Relaxed crystal structures

La2RhIn (Fm-3m), relaxed in r2SCAN+rVV10:
{"group": "Fm-3m", "cell": {"a": 7.52}, "sites": [["La", "8c", 0.25, 0.25, 0.25], ["Rh", "4a", 0, 0, 0], ["In", "4b", 0.5, 0.5, 0.5]]}

La2RhIn (P4/mmm), relaxed in r2SCAN+rVV10:
{"group": "P4/mmm", "cell": {"a": 3.538, "c": 8.428}, "sites": [["La", "2h", 0.5, 0.5, 0.209], ["Rh", "1a", 0, 0, 0], ["In", "1b", 0, 0, 0.5]]}

La2NCl (R-3m), relaxed in r2SCAN+rVV10:
{"group": "R-3m", "cell": {"a": 3.754, "c": 21.297}, "sites": [["La", "6c", 0, 0, 0.2696], ["N", "3a", 0, 0, 0], ["Cl", "3b", 0, 0, 0.5]]}

La2PCl (R-3m), relaxed in r2SCAN+rVV10:
{"group": "R-3m", "cell": {"a": 4.219, "c": 20.746}, "sites": [["La", "6c", 0, 0, 0.2584], ["P", "3a", 0, 0, 0], ["Cl", "3b", 0, 0, 0.5]]}

LaScS2 (R-3m), relaxed in r2SCAN+rVV10:
{"group": "R-3m", "cell": {"a": 3.838, "c": 19.837}, "sites": [["La", "3a", 0, 0, 0], ["Sc", "3b", 0, 0, 0.5], ["S", "6c", 0, 0, 0.2375]]}

LaSb3 (Pm-3m), relaxed in PBE:
{"group": "Pm-3m", "cell": {"a": 4.844}, "sites": [["La", "1a", 0, 0, 0], ["Sb", "3c", 0, 0.5, 0.5]]}

La3Co (P-6m2), relaxed in r2SCAN+rVV10:
{"group": "P-6m2", "cell": {"a": 3.774, "c": 9.693}, "sites": [["La", "2h", "1/3", "2/3", 0.1763], ["La", "1f", "2/3", "1/3", 0.5], ["Co", "1a", 0, 0, 0]]}

La3Co (P-3m1), relaxed in r2SCAN+rVV10:
{"group": "P-3m1", "cell": {"a": 3.986, "c": 9.129}, "sites": [["La", "2d", "1/3", "2/3", 0.1621], ["La", "1b", 0, 0, 0.5], ["Co", "1a", 0, 0, 0]]}

La3Co (Immm), relaxed in r2SCAN+rVV10:
{"group": "Immm", "cell": {"a": 3.967, "b": 11.492, "c": 5.534}, "sites": [["La", "4h", 0, 0.3337, 0.5], ["La", "2c", 0.5, 0.5, 0], ["Co", "2a", 0, 0, 0]]}

La2RuC (R-3m), relaxed in r2SCAN:
{"group": "R-3m", "cell": {"a": 3.733, "c": 21.627}, "sites": [["La", "6c", 0, 0, 0.2626], ["C", "3a", 0, 0, 0], ["Ru", "3b", 0, 0, 0.5]]}

LaAcO2 (P4/mmm), relaxed in r2SCAN:
{"group": "P4/mmm", "cell": {"a": 3.719, "c": 5.254}, "sites": [["La", "1a", 0, 0, 0], ["Ac", "1d", 0.5, 0.5, 0.5], ["O", "1c", 0.5, 0.5, 0], ["O", "1b", 0, 0, 0.5]]}

La2NF (R-3m), relaxed in r2SCAN+rVV10:
{"group": "R-3m", "cell": {"a": 3.672, "c": 18.531}, "sites": [["La", "6c", 0, 0, 0.2589], ["N", "3a", 0, 0, 0], ["F", "3b", 0, 0, 0.5]]}
